Relaxed structures from a DFT study of an O vacancy in a stack of amorphous HfO2 between W(110) electrodes with 6.2 more O per nm²

They can include metastable forms and reference structures, such as a clean host or a free molecule. Learned potentials proposed many of the starting structures, and made any amorphous part.

A periodic cell (Hf52O117W80), relaxed in r2SCAN:
249
Lattice="10.3903 0 0 -0.9665 10.9352 0 -1.0394 0.0606 28.8357" pbc="T T T"
W 2.933 1.335 0.032
W 8.01 2.551 0.021
W 5.302 3.379 0.021
W 7.802 5.365 0.01
W 5.261 6.028 0.018
W 2.588 6.69 0.003
W 0.303 2.001 0.081
W 2.64 4.073 0.075
W -0.453 10.316 0.124
W 0.013 4.793 0.348
W 6.069 9.868 2.145
W 1.697 0.302 2.237
W 6.783 1.663 2.225
W 4.114 2.357 2.208
W 6.556 4.393 2.236
W 3.887 5.088 2.247
W 6.299 7.142 2.186
W 3.645 7.846 2.2
W 0.988 8.499 2.209
W 8.697 9.198 2.187
W 3.402 10.565 2.176
W 9.429 1.005 2.264
W 1.471 3.023 2.295
W 9.186 3.706 2.303
W 1.235 5.81 2.299
W 8.923 6.495 2.253
W 5.555 0.67 4.438
W 4.832 8.881 4.432
W 2.9 1.348 4.494
W 0.239 2.022 4.525
W 7.974 2.711 4.505
W 5.321 3.405 4.474
W 2.658 4.084 4.481
W -0.016 4.761 4.507
W 7.731 5.446 4.494
W 5.084 6.145 4.458
W 2.43 6.828 4.48
W -0.257 7.508 4.479
W 7.497 8.185 4.469
W 2.172 9.562 4.465
W -0.489 10.238 4.48
W 7.253 10.91 4.47
W 6.76 1.685 6.674
W 4.082 2.376 6.683
W 6.521 4.397 6.724
W 3.891 5.095 6.712
W 1.174 5.795 6.685
W 6.284 7.142 6.7
W 3.644 7.855 6.668
W 0.952 8.558 6.671
W 8.679 9.182 6.739
W 6.039 9.858 6.671
W 3.367 10.569 6.713
W 1.676 0.312 6.782
W 9.427 0.99 6.78
W 1.434 3.061 6.756
W 9.184 3.745 6.812
W 8.931 6.456 6.793
W 2.364 6.862 8.647
W 5.576 0.678 8.738
W 7.969 2.685 8.944
W 5.373 3.287 8.937
W 2.636 4.157 8.881
W 5.099 6.09 8.904
W -0.146 7.422 8.919
W 4.877 8.734 8.937
W -0.425 10.134 8.918
W 7.188 10.9 8.872
W 3.071 1.443 9.048
W 7.688 5.446 9.036
W 7.446 8.121 8.982
W 2.166 9.666 8.993
W 0.413 2.085 9.054
W 0.13 4.715 9.222
O 3.376 5.83 10.145
O 5.414 10.353 10.212
O 7.943 9.638 10.309
O 0.6 0.588 10.428
O 3.593 3.121 10.36
O 8.298 1.33 10.545
O 8.217 4.031 10.465
O 3.385 8.711 10.52
O 5.694 4.668 10.552
O 7.872 6.838 10.577
O 3.097 0.186 10.841
O 0.327 3.261 10.784
O 0.089 6.327 10.789
Hf 1.716 7.627 11.414
Hf 6.73 2.889 11.59
O -0.047 8.657 11.787
Hf 3.843 10.444 11.825
Hf 4.025 4.872 11.891
Hf 6.94 10.602 11.919
O 6.189 0.998 12.104
Hf 0.474 10.608 12.053
Hf 9.014 7.215 12.208
Hf -0.143 2.418 12.548
O 5.383 9.242 12.533
O 9.809 0.205 12.585
O 2.516 6.226 12.594
O 2.286 9.23 12.745
O 1.688 1.546 12.945
O 8.22 2.586 12.922
O 7.849 8.84 12.923
O 5.386 3.586 12.964
O 2.888 3.862 13.249
O 5.087 6.111 13.209
O 0 6.515 13.567
O 4.156 0.391 13.737
O 7.759 6.427 13.699
O -0.08 4.04 13.772
Hf 6.106 7.826 13.778
Hf 1.602 5.228 14.176
O 0.234 9.904 14.159
O 7.679 0.149 14.251
Hf 3.162 2.106 14.283
O -0.448 1.476 14.612
Hf 8.666 10.206 14.565
Hf 2.174 9.778 14.747
Hf 5.38 4.747 14.768
Hf 8.001 2.187 14.934
O 7.271 4.1 14.948
Hf 9.082 5.523 14.967
O 4.464 8.697 14.969
O 7.099 8.856 15.314
O 1.878 3.25 15.546
O 3.415 5.516 15.496
O 4.589 2.979 15.569
O 2.276 0.752 15.693
O 5.769 6.616 15.822
O 2.108 8.008 15.817
O 0.594 5.591 15.935
Hf 5.507 10.267 15.856
O -1.126 7.566 15.974
O 6.636 1.367 16.224
Hf 0.518 1.872 16.385
O 9.176 3.014 16.401
O 3.445 10.46 16.421
O 8.748 10.88 16.508
Hf 3.87 7.342 16.613
O 8.175 5.546 16.869
Hf 7.4 7.491 16.938
Hf 2.708 4.313 17.24
Hf 0.585 7.389 17.175
O 0.567 9.521 17.381
Hf 5.369 2.413 17.482
O 6.116 9.247 17.469
Hf 2.9 0.07 17.653
O 4.794 4.45 17.701
O 2.51 6.303 17.716
O 0.774 3.402 17.823
O 3.367 2.116 17.975
Hf 9.161 4.236 18.084
O 7.227 3.26 18.191
O 0.986 0.968 18.32
O -0.084 5.838 18.468
O 8.616 8.21 18.502
Hf -1.213 10.212 18.456
O 5.686 0.613 18.625
O 3.997 8.467 18.591
O 6.446 6.785 18.71
O 8.34 0.1 19.05
O 1.158 7.838 19.178
O 2.414 4.341 19.309
Hf 6.078 4.855 19.331
Hf 5.628 9.772 19.416
O 2.191 10.704 19.585
Hf 7.619 1.915 19.736
Hf 1.376 2.601 19.731
O -0.883 2.704 19.752
O 5.52 2.807 19.778
O 8.082 5.168 19.75
Hf 1.202 5.849 20.017
Hf 2.662 8.583 20.141
Hf 8.042 7.178 20.199
Hf 4.566 1.116 20.415
O -0.812 9.831 20.375
O 6.569 8.585 20.813
O 4.097 9.904 20.896
O 6.713 0.663 20.983
O 3.004 2.284 20.962
O 2.751 6.679 21.052
O -0.462 6.822 21.055
O 0.744 4.129 21.154
O 5.773 5.294 21.199
O 0.753 1.448 21.532
O 7.623 3 21.61
O 1.681 9.261 21.852
Hf -0.731 3.057 22.102
Hf -0.028 10.282 22.056
O 7.648 6.954 22.436
O 4.684 1.142 22.509
Hf 6.752 1.398 22.928
Hf 2.327 2.305 22.947
Hf 6.892 4.914 22.85
O 3.972 8.139 22.854
Hf 5.98 8.181 22.882
Hf 3.32 10.079 22.946
O 8.811 1.288 23.045
O 9.032 4.833 22.99
Hf 3.207 6.2 23.042
Hf -0.68 6.826 23.063
O -0.96 8.98 23.282
O 5.56 10.183 23.316
O 2.422 0.249 23.351
O 2.899 4.23 23.458
O 1.305 6.791 23.528
O 5.306 6.159 23.553
O 6.17 3.233 23.689
O 0.465 2.605 23.776
Hf -0.959 1.433 24.942
O 6.087 8.187 24.938
O 2.908 2.132 24.992
O 3.529 10.252 24.958
O 6.84 1.227 25.082
O 7.177 5.308 25.131
O -0.931 7.065 25.136
O 7.729 10.425 25.086
O 3.262 6.38 25.216
O 0.976 9.061 25.251
O 8.658 3.198 25.422
Hf 2.668 0.121 25.48
O 0.63 0.281 25.453
Hf -1.09 9.216 25.465
O 0.887 5.003 25.563
Hf 5.712 10.136 25.609
Hf 2.745 4.08 25.657
Hf 1.359 7.08 25.73
Hf 6.488 3.195 25.752
O 4.763 4.354 25.759
Hf 5.422 6.348 25.779
Hf -1.219 5.087 26.244
O 0.076 6.677 27.333
O 6.884 9.465 27.259
O 7.375 4.106 27.37
O 4.773 7.591 27.366
O 4.626 10.417 27.431
O 2.906 0.232 27.477
O 5.367 2.321 27.454
O 2.576 3.02 27.491
O 2.164 8.262 27.461
O -0.617 9.188 27.509
O -0.215 3.757 27.638
W 6.572 8.028 28.683
W 3.82 8.822 28.721
W 4.608 0.661 28.789
W -1.186 7.52 28.818
W 1.202 9.572 28.802
W 6.255 10.854 28.775

A periodic cell (Hf52O117W80), relaxed in r2SCAN:
249
Lattice="10.3903 0 0 -0.9665 10.9352 0 -1.0394 0.0606 28.8357" pbc="T T T"
W 7.946 2.523 0.011
W 2.575 4.032 0.038
W 7.717 5.327 0.007
W 7.177 10.792 0.013
W -0.068 4.768 0.326
W 4.042 2.333 2.146
W 5.979 9.839 2.145
W 3.303 10.556 2.118
W 1.627 0.29 2.165
W 9.369 0.962 2.218
W 6.693 1.641 2.21
W 1.402 2.974 2.211
W 6.482 4.366 2.218
W 3.813 5.06 2.213
W 8.852 6.464 2.23
W 6.229 7.116 2.169
W 3.569 7.824 2.164
W 0.908 8.488 2.152
W 8.638 9.169 2.152
W 9.119 3.653 2.263
W 1.163 5.778 2.264
W 5.473 0.639 4.404
W 2.817 1.311 4.435
W 5.235 3.37 4.44
W 2.582 4.048 4.441
W 5.004 6.115 4.428
W 2.356 6.798 4.448
W -0.327 7.475 4.447
W 7.424 8.153 4.443
W 4.751 8.854 4.401
W 2.095 9.53 4.427
W -0.556 10.204 4.436
W 7.185 10.878 4.438
W 0.167 1.992 4.482
W 7.902 2.676 4.466
W -0.085 4.723 4.464
W 7.656 5.409 4.458
W 6.698 1.662 6.643
W 3.568 7.83 6.641
W 0.882 8.531 6.641
W 5.973 9.832 6.638
W 9.37 0.955 6.736
W 4.018 2.35 6.656
W 1.372 3.026 6.729
W 6.456 4.374 6.692
W 3.816 5.061 6.676
W 1.098 5.756 6.652
W 6.219 7.116 6.667
W 8.617 9.151 6.707
W 3.301 10.545 6.68
W 1.616 0.282 6.76
W 9.115 3.719 6.77
W 8.868 6.425 6.761
W 2.276 6.825 8.611
W 5.528 0.658 8.71
W 5.012 6.087 8.848
W 7.146 10.876 8.845
W 7.954 2.644 8.897
W 5.334 3.269 8.928
W 2.583 4.122 8.861
W -0.223 7.374 8.896
W 4.82 8.722 8.904
W -0.486 10.087 8.906
W 3.057 1.419 9.038
W 0.366 2.043 9.029
W 7.387 8.088 8.953
W 2.123 9.626 8.971
W 7.57 5.403 9.054
W 0.007 4.652 9.213
O 3.316 5.812 10.118
O 5.394 10.346 10.178
O 7.93 9.618 10.271
O 0.621 0.552 10.397
O 3.616 3.154 10.354
O 8.294 4.02 10.414
O 5.77 4.77 10.425
O 8.297 1.3 10.517
O 3.377 8.702 10.509
O 7.87 6.836 10.554
O 3.107 0.157 10.818
O 0.351 3.212 10.769
O 0.073 6.3 10.774
Hf 1.717 7.604 11.389
Hf 6.796 2.836 11.557
O -0.034 8.641 11.782
Hf 3.862 10.42 11.816
Hf 4.068 4.89 11.854
Hf 6.975 10.582 11.914
Hf 0.495 10.587 12.044
O 6.224 0.977 12.103
Hf 9.028 7.195 12.199
O 5.412 9.231 12.514
O 9.845 0.197 12.576
Hf -0.087 2.408 12.553
O 2.543 6.207 12.571
O 2.308 9.21 12.737
O 1.741 1.54 12.925
O 8.271 2.568 12.904
O 5.491 3.644 12.871
O 7.876 8.83 12.914
O 5.114 6.133 13.187
O 2.999 3.871 13.264
O 0.029 6.507 13.554
O 4.189 0.376 13.723
O 7.792 6.419 13.706
O -0.016 4.03 13.762
Hf 6.144 7.829 13.783
O 7.725 0.14 14.246
Hf 1.653 5.221 14.174
O 0.269 9.894 14.153
Hf 3.2 2.092 14.289
O -0.401 1.465 14.614
Hf 8.709 10.212 14.596
Hf 5.425 4.751 14.732
Hf 2.211 9.77 14.74
Hf 8.05 2.186 14.927
O 7.315 4.092 14.934
Hf 9.128 5.521 14.975
O 4.512 8.693 14.965
O 7.152 8.858 15.326
O 4.672 2.966 15.518
O 1.93 3.245 15.543
O 3.469 5.515 15.504
O 2.314 0.741 15.683
O 5.82 6.612 15.818
O 2.168 8.012 15.83
O 0.645 5.602 15.918
Hf 5.55 10.258 15.858
O -1.08 7.567 15.997
O 6.701 1.355 16.22
Hf 0.558 1.86 16.399
O 9.234 3.035 16.38
O 3.495 10.463 16.413
O 8.818 10.888 16.541
Hf 3.926 7.344 16.635
O 8.216 5.541 16.872
Hf 7.45 7.492 16.956
Hf 2.771 4.298 17.235
Hf 0.639 7.398 17.178
O 0.617 9.525 17.398
Hf 5.441 2.398 17.472
O 6.111 9.199 17.464
Hf 2.95 0.075 17.649
O 4.857 4.431 17.689
O 2.555 6.293 17.728
O 0.826 3.407 17.825
O 3.44 2.119 17.916
Hf 9.209 4.226 18.091
O 7.292 3.232 18.193
O 1.065 0.983 18.326
O -0.048 5.845 18.451
O 5.765 0.601 18.638
O 8.642 8.242 18.555
O 4.017 8.449 18.633
Hf -1.13 10.222 18.565
O 6.489 6.77 18.722
O 8.382 0.061 19.073
O 1.199 7.851 19.182
O 2.482 4.33 19.304
Hf 6.116 4.824 19.336
Hf 5.674 9.737 19.422
O 2.266 10.705 19.575
O -0.811 2.647 19.738
Hf 1.413 2.62 19.743
Hf 7.689 1.9 19.764
O 5.59 2.792 19.78
O 8.115 5.133 19.753
Hf 1.272 5.854 19.981
Hf 8.064 7.14 20.211
Hf 2.671 8.636 20.174
Hf 4.648 1.101 20.426
O -0.669 10.024 20.477
O 6.62 8.575 20.842
O 3.083 2.284 20.901
O 4.165 9.907 20.895
O 6.776 0.673 21.037
O -0.42 6.798 21.008
O 0.755 4.152 21.115
O 2.775 6.712 21.062
O 5.782 5.245 21.206
O 7.724 2.998 21.636
O 0.883 1.496 21.658
O 1.745 9.353 21.951
Hf -0.628 3.035 22.213
Hf 0.047 10.358 22.269
O 7.688 6.877 22.392
O 4.701 1.168 22.529
Hf 6.938 4.88 22.84
Hf 2.51 2.243 22.896
O 4.074 8.132 22.851
Hf 6.074 8.169 22.91
Hf 6.89 1.39 22.983
Hf 3.285 6.202 23.024
Hf -0.607 6.754 23.004
Hf 3.424 10.101 22.969
O 9.084 4.803 23.056
O 8.898 1.361 23.202
O -1.021 8.828 23.186
O 3.027 4.203 23.419
O 5.685 10.181 23.376
O 1.365 6.75 23.508
O 5.38 6.167 23.572
O 6.22 3.217 23.694
O 0.639 2.717 23.851
O -0.182 10.977 24.466
O 2.966 2.02 24.947
O 6.262 8.207 24.988
O 3.566 10.165 24.975
O 6.662 1.191 25.115
Hf -0.602 1.515 25.144
O 7.2 5.293 25.141
O -0.912 7 25.08
O 3.31 6.379 25.193
O 0.981 8.973 25.226
Hf -1.072 9.139 25.26
O 7.861 10.569 25.32
Hf 1.722 10.943 25.329
O 8.66 3.159 25.424
O 0.931 4.963 25.542
Hf 2.759 3.997 25.561
Hf 1.396 7.01 25.715
Hf 5.804 10.175 25.655
Hf 6.479 3.154 25.752
O 4.767 4.337 25.751
Hf 5.447 6.339 25.777
Hf -1.228 5.069 26.164
O 0.345 1.345 26.977
O 0.066 6.618 27.287
O 4.773 7.616 27.338
O 2.903 0.165 27.36
O 2.567 3.022 27.436
O 7.329 4.096 27.375
O 2.124 8.237 27.445
O -0.65 9.138 27.371
O 4.63 10.397 27.424
O 5.306 2.305 27.462
O 7.03 9.612 27.477
O -0.271 3.809 27.62
W 1.724 1.297 28.642
W 4.487 0.613 28.744
W -0.829 2.014 28.749
W 6.478 7.963 28.716
W 3.756 8.798 28.705
W 1.075 9.528 28.715
W 4.179 3.421 28.826
W 4.153 6.053 28.826
W 1.49 6.72 28.818
W -1.232 7.434 28.756
W -1.656 10.22 28.817

A periodic cell (Hf52O117W80), relaxed in r2SCAN:
249
Lattice="10.3903 0 0 -0.9665 10.9352 0 -1.0394 0.0606 28.8357" pbc="T T T"
W 7.933 2.555 0.015
W 2.567 4.047 0.04
W 7.181 10.814 0.013
W -0.067 4.8 0.327
W 0.899 8.523 2.132
W 5.98 9.867 2.137
W 3.3 10.58 2.118
W 1.616 0.312 2.163
W 9.368 0.985 2.214
W 6.687 1.668 2.211
W 4.037 2.356 2.15
W 1.397 3.007 2.228
W 6.477 4.391 2.209
W 3.809 5.085 2.208
W 8.851 6.498 2.223
W 6.222 7.136 2.159
W 3.568 7.85 2.155
W 8.633 9.189 2.153
W 9.112 3.693 2.268
W 1.162 5.809 2.262
W 5.471 0.665 4.403
W 2.815 1.336 4.437
W 5.233 3.399 4.44
W 2.582 4.077 4.441
W 5.006 6.144 4.42
W 2.353 6.827 4.441
W -0.327 7.501 4.446
W 7.424 8.186 4.429
W 4.75 8.881 4.395
W 2.093 9.556 4.424
W -0.559 10.231 4.431
W 7.177 10.909 4.441
W 0.163 2.019 4.484
W 7.899 2.704 4.464
W -0.088 4.754 4.462
W 7.651 5.44 4.456
W 6.694 1.686 6.643
W 1.097 5.781 6.649
W 3.566 7.856 6.635
W 0.879 8.555 6.638
W 5.974 9.857 6.634
W 9.368 0.979 6.733
W 4.015 2.373 6.657
W 1.37 3.051 6.729
W 6.454 4.4 6.687
W 3.812 5.086 6.674
W 6.215 7.144 6.661
W 8.614 9.176 6.703
W 3.298 10.568 6.678
W 1.613 0.304 6.759
W 9.112 3.745 6.766
W 8.865 6.452 6.753
W 2.275 6.85 8.605
W 5.527 0.681 8.71
W 5.012 6.112 8.841
W 7.146 10.9 8.844
W 7.959 2.669 8.892
W 5.333 3.292 8.927
W 2.587 4.147 8.854
W -0.225 7.397 8.893
W 7.387 8.111 8.948
W 4.818 8.751 8.903
W -0.485 10.114 8.904
W 3.057 1.444 9.037
W 0.362 2.065 9.026
W 2.121 9.646 8.973
W 7.57 5.425 9.051
W 0.007 4.677 9.209
O 3.315 5.844 10.118
O 5.395 10.365 10.18
O 7.934 9.638 10.265
O 0.628 0.579 10.401
O 3.612 3.179 10.361
O 8.295 4.044 10.413
O 5.772 4.803 10.412
O 8.298 1.317 10.519
O 7.873 6.858 10.549
O 3.383 8.712 10.507
O 3.119 0.168 10.816
O 0.354 3.233 10.765
O 0.075 6.305 10.768
Hf 1.726 7.603 11.381
Hf 6.806 2.835 11.548
Hf 4.066 4.891 11.84
O -0.025 8.631 11.79
Hf 3.868 10.425 11.82
Hf 6.977 10.583 11.912
Hf 0.5 10.581 12.028
O 6.23 0.981 12.111
Hf 9.033 7.19 12.197
Hf -0.081 2.398 12.536
O 5.418 9.231 12.51
O 9.85 0.189 12.57
O 2.536 6.197 12.567
O 2.316 9.208 12.732
O 1.748 1.535 12.921
O 8.28 2.565 12.9
O 5.504 3.654 12.853
O 7.881 8.826 12.91
O 5.11 6.136 13.181
O 3.02 3.869 13.271
O 0.026 6.492 13.557
O 4.194 0.369 13.727
O 7.792 6.411 13.703
O -0.006 4.014 13.756
Hf 6.148 7.822 13.776
O 0.274 9.888 14.147
O 7.729 0.13 14.241
Hf 1.654 5.209 14.17
Hf 3.201 2.083 14.287
O -0.398 1.453 14.609
Hf 8.714 10.203 14.587
Hf 5.425 4.741 14.714
Hf 2.213 9.76 14.734
Hf 8.052 2.176 14.918
O 7.316 4.082 14.928
Hf 9.128 5.506 14.97
O 4.516 8.683 14.961
O 7.156 8.847 15.323
O 4.679 2.956 15.513
O 1.935 3.233 15.544
O 3.473 5.503 15.504
O 2.315 0.73 15.681
O 5.823 6.6 15.813
O 2.169 7.998 15.822
O 0.646 5.587 15.917
Hf 5.555 10.247 15.856
O -1.078 7.553 15.999
O 6.706 1.343 16.215
Hf 0.56 1.847 16.393
O 9.236 3.025 16.372
O 3.499 10.45 16.412
O 8.822 10.875 16.539
Hf 3.927 7.326 16.623
O 8.216 5.527 16.869
Hf 7.452 7.477 16.952
Hf 2.77 4.285 17.237
Hf 0.642 7.381 17.174
O 0.619 9.507 17.395
Hf 5.443 2.386 17.463
O 6.121 9.192 17.463
Hf 2.952 0.061 17.644
O 4.852 4.415 17.696
O 2.557 6.279 17.725
O 0.826 3.391 17.822
O 3.446 2.102 17.918
Hf 9.207 4.211 18.085
O 7.288 3.217 18.191
O 1.068 0.969 18.323
O -0.048 5.828 18.45
O 5.774 0.592 18.637
O 8.641 8.228 18.558
O 4.026 8.431 18.627
Hf -1.127 10.206 18.553
O 6.491 6.752 18.72
O 8.389 0.045 19.077
O 1.198 7.832 19.182
O 2.473 4.312 19.309
Hf 6.114 4.807 19.337
Hf 5.681 9.724 19.419
O 2.274 10.682 19.566
O -0.811 2.631 19.723
Hf 1.403 2.603 19.742
Hf 7.69 1.884 19.761
O 5.592 2.778 19.791
O 8.114 5.111 19.753
Hf 1.264 5.837 19.985
Hf 8.059 7.119 20.207
Hf 2.68 8.611 20.162
Hf 4.646 1.086 20.419
O -0.645 10.017 20.468
O 6.621 8.557 20.84
O 3.07 2.252 20.906
O 4.165 9.891 20.891
O 6.778 0.654 21.033
O -0.423 6.78 21.007
O 0.746 4.131 21.125
O 2.777 6.688 21.055
O 5.789 5.231 21.209
O 7.737 2.965 21.644
O 0.869 1.48 21.674
O 1.75 9.33 21.94
Hf -0.624 3.021 22.229
Hf 0.055 10.333 22.258
O 7.691 6.863 22.395
O 4.7 1.147 22.528
O 4.073 8.106 22.84
Hf 2.503 2.214 22.906
Hf 6.937 4.868 22.851
Hf 6.072 8.147 22.908
Hf 6.871 1.37 22.976
Hf 3.287 6.173 23.019
Hf -0.603 6.734 23.003
Hf 3.429 10.072 22.953
O 9.085 4.786 23.061
O 8.888 1.333 23.225
O -1.004 8.819 23.181
O 3.015 4.175 23.422
O 5.68 10.16 23.364
O 1.367 6.716 23.5
O 5.378 6.145 23.571
O 6.219 3.196 23.692
O 0.62 2.676 23.88
O -0.175 10.976 24.544
O 2.964 1.993 24.955
O 6.249 8.182 24.983
O 3.589 10.131 24.967
O 6.682 1.172 25.117
Hf -0.665 1.46 25.123
O 7.2 5.274 25.131
O -0.914 6.984 25.073
O 3.315 6.362 25.188
O 1.003 8.943 25.189
Hf -1.059 9.112 25.256
O 7.845 10.51 25.271
Hf 1.752 10.903 25.332
O 8.668 3.135 25.444
O 0.931 4.947 25.549
Hf 2.76 3.979 25.567
Hf 5.788 10.146 25.649
O 4.766 4.318 25.739
Hf 1.404 6.988 25.715
Hf 6.474 3.139 25.754
Hf 5.443 6.325 25.785
Hf -1.237 5.059 26.177
O 0.065 1.07 27.199
O 0.063 6.632 27.282
O 4.788 7.64 27.331
O -0.62 9.133 27.347
O 2.878 0.184 27.353
O 2.508 2.999 27.426
O 7.312 4.104 27.361
O 2.141 8.245 27.425
O 4.631 10.418 27.419
O 5.29 2.314 27.462
O 7.041 9.646 27.464
O -0.276 3.794 27.625
W 4.484 0.629 28.74
W 1.759 1.321 28.687
W -1.224 7.497 28.74
W 6.501 8.003 28.717
W 3.766 8.815 28.698
W 1.112 9.532 28.706
W -1.597 10.337 28.709
W -0.864 2.073 28.824
W 4.164 3.435 28.826
W 6.685 5.42 28.827
W 4.157 6.07 28.81
W 1.493 6.743 28.809

A periodic cell (Hf52O117W80), relaxed in HSE06:
249
Lattice="10.3903 0 0 -0.9665 10.9352 0 -1.0394 0.0606 28.8357" pbc="T T T"
W 7.908 2.543 0.012
W 5.184 3.367 0.012
W 7.697 5.34 0.005
W 5.162 6.014 0.006
W 2.503 6.685 0.006
W -0.655 10.176 0.01
W 7.139 10.799 0.032
W 2.546 4.049 0.06
W -0.085 4.794 0.354
W 3.279 10.573 2.131
W 1.604 0.305 2.183
W 9.344 0.983 2.225
W 6.672 1.658 2.221
W 4.02 2.349 2.161
W 1.381 2.989 2.223
W 6.46 4.38 2.22
W 3.788 5.075 2.226
W 8.827 6.484 2.234
W 6.209 7.127 2.176
W 3.546 7.839 2.176
W 0.886 8.502 2.169
W 8.617 9.19 2.163
W 5.957 9.854 2.155
W 9.096 3.669 2.266
W 1.139 5.793 2.282
W 5.449 0.657 4.406
W 2.796 1.325 4.444
W 5.213 3.387 4.444
W 2.562 4.062 4.445
W 4.981 6.132 4.428
W 7.404 8.167 4.442
W 4.729 8.873 4.404
W 2.074 9.546 4.44
W -0.577 10.22 4.437
W 7.166 10.893 4.441
W 0.145 2.006 4.484
W 7.879 2.69 4.463
W -0.109 4.739 4.46
W 7.634 5.422 4.452
W 2.336 6.814 4.458
W -0.348 7.492 4.451
W 6.676 1.677 6.642
W 1.073 5.77 6.648
W 3.543 7.845 6.638
W 0.858 8.546 6.648
W 5.949 9.849 6.622
W 9.351 0.961 6.723
W 3.999 2.364 6.663
W 1.351 3.039 6.728
W 6.437 4.392 6.678
W 3.797 5.07 6.672
W 6.199 7.133 6.653
W 8.6 9.161 6.704
W 3.286 10.558 6.689
W 1.594 0.291 6.765
W 9.093 3.729 6.753
W 8.857 6.437 6.756
W 2.246 6.833 8.589
W 5.524 0.676 8.707
W 2.579 4.142 8.839
W 4.994 6.111 8.818
W 7.132 10.896 8.835
W 7.956 2.665 8.868
W 5.328 3.298 8.934
W -0.25 7.369 8.904
W 7.37 8.114 8.909
W 4.812 8.754 8.887
W -0.498 10.105 8.91
W 3.058 1.441 9.031
W 0.351 2.048 9.03
W 7.541 5.409 9.028
W 2.118 9.648 8.985
W -0.031 4.633 9.217
O 3.297 5.833 10.093
O 7.958 9.63 10.218
O 5.42 10.353 10.153
O 3.626 3.18 10.327
O 5.799 4.855 10.349
O 0.648 0.57 10.39
O 8.328 4.049 10.367
O 7.988 6.877 10.448
O 8.321 1.293 10.477
O 3.4 8.706 10.484
O 3.127 0.143 10.789
O 0.348 3.199 10.753
O 0.114 6.258 10.75
Hf 1.762 7.577 11.365
Hf 6.847 2.774 11.526
Hf 4.099 4.883 11.805
O 0.013 8.582 11.803
Hf 3.893 10.407 11.79
Hf 7.011 10.545 11.903
Hf 0.525 10.543 12.008
O 6.279 0.941 12.11
Hf 9.074 7.152 12.179
Hf -0.04 2.362 12.534
O 5.448 9.214 12.489
O 9.883 0.151 12.553
O 2.571 6.168 12.551
O 2.349 9.19 12.704
O 5.558 3.659 12.78
O 1.785 1.502 12.898
O 8.324 2.524 12.871
O 7.904 8.789 12.883
O 5.15 6.123 13.146
O 3.085 3.847 13.252
O 0.055 6.455 13.542
O 4.216 0.351 13.696
O 0.039 3.982 13.743
O 7.833 6.389 13.678
Hf 6.185 7.802 13.766
O 0.313 9.864 14.127
O 7.777 0.094 14.223
Hf 1.702 5.172 14.155
Hf 3.222 2.061 14.276
O -0.365 1.416 14.59
Hf 8.754 10.178 14.586
Hf 5.459 4.723 14.669
Hf 2.256 9.749 14.712
Hf 8.084 2.147 14.893
O 7.35 4.052 14.878
Hf 9.167 5.484 14.949
O 4.546 8.676 14.932
O 7.197 8.822 15.32
O 4.748 2.913 15.442
O 1.984 3.211 15.527
O 3.516 5.486 15.474
O 2.339 0.696 15.671
O 5.861 6.583 15.763
O 2.219 8.012 15.827
Hf 5.585 10.222 15.833
O 0.701 5.563 15.895
O -1.025 7.538 16.038
O 6.741 1.306 16.184
O 9.265 2.991 16.332
Hf 0.589 1.805 16.382
O 3.533 10.461 16.403
O -1.533 10.849 16.534
Hf 3.988 7.316 16.598
O 8.24 5.504 16.818
Hf 7.492 7.457 16.965
Hf 2.751 4.302 17.245
Hf 0.711 7.354 17.177
Hf 5.443 2.347 17.395
O 6.087 9.155 17.443
O 0.624 9.466 17.442
Hf 1.989 10.966 17.646
O 4.846 4.357 17.662
O 2.633 6.297 17.683
O 0.867 3.35 17.779
O 3.475 2.071 17.901
Hf 9.244 4.182 18.034
O 7.264 3.175 18.147
O 1.088 0.94 18.309
O 0.033 5.777 18.407
O 6.435 6.699 18.636
Hf -1.128 10.161 18.586
O 5.813 0.64 18.667
O 8.539 8.205 18.653
O 4.023 8.468 18.672
O 7.415 10.952 19.084
Hf 6.169 4.752 19.243
O 1.209 7.793 19.216
O 2.406 4.337 19.311
Hf 5.664 9.721 19.413
O -0.809 2.605 19.58
O 8.169 5.075 19.584
O 2.299 10.684 19.56
Hf 1.365 2.604 19.733
Hf 7.701 1.881 19.754
O 5.617 2.836 19.884
Hf 1.182 5.844 20.05
Hf 2.679 8.622 20.194
Hf 7.88 7.006 20.285
Hf 4.655 1.116 20.419
O -0.62 10.097 20.484
O 3.045 2.254 20.89
O 6.521 8.526 20.857
O 4.157 9.933 20.914
O -0.532 6.746 21.024
O 6.789 0.68 21.058
O 0.682 4.11 21.131
O 6.194 5.509 21.095
O 2.736 6.678 21.101
O 7.812 2.974 21.642
O 0.853 1.539 21.726
O 1.74 9.38 21.952
Hf 0.055 10.397 22.29
Hf -0.607 3.056 22.353
O 4.69 1.203 22.528
O 7.692 6.983 22.538
Hf 2.531 2.254 22.903
Hf 6.971 4.949 22.919
O 4.014 8.156 22.868
Hf 6.013 8.191 22.935
Hf 6.905 1.411 22.977
Hf -0.633 6.831 23.033
Hf 3.407 10.136 22.967
O 9.072 4.86 23.123
Hf 3.229 6.238 23.074
O -0.982 8.888 23.229
O 8.899 1.368 23.283
O 2.981 4.227 23.43
O 5.667 10.198 23.394
O 5.335 6.166 23.535
O 1.331 6.795 23.555
O 6.241 3.247 23.67
O 0.649 2.729 23.956
O 0.774 0.078 24.549
O 2.991 2.043 24.957
O 6.142 8.218 25.022
O 3.553 10.21 24.975
O 6.644 1.216 25.116
O -0.924 7.045 25.116
Hf -0.637 1.521 25.222
O 7.164 5.325 25.157
O 3.281 6.388 25.228
O 0.988 9.007 25.278
Hf -1.057 9.177 25.305
O 8.638 3.194 25.435
O 7.839 10.565 25.36
Hf 1.725 10.98 25.358
Hf 2.721 4.009 25.581
O 0.9 4.997 25.577
Hf 6.448 3.169 25.748
O 4.737 4.339 25.735
Hf 5.773 10.2 25.672
Hf 5.402 6.347 25.821
Hf 1.37 7.033 25.76
Hf -1.252 5.094 26.198
O 0.319 1.355 27.05
O 0.04 6.654 27.32
O 2.864 0.172 27.397
O 7.267 4.097 27.375
O 4.736 7.622 27.385
O -0.663 9.158 27.425
O 4.596 10.399 27.446
O 5.261 2.306 27.492
O 2.534 3.035 27.461
O 2.102 8.261 27.491
O 7.008 9.63 27.513
O -0.306 3.83 27.646
W 1.709 1.331 28.667
W 6.444 7.977 28.731
W 3.733 8.815 28.728
W 1.058 9.555 28.739
W 4.463 0.631 28.753
W -0.851 2.039 28.784
W -1.251 7.453 28.786
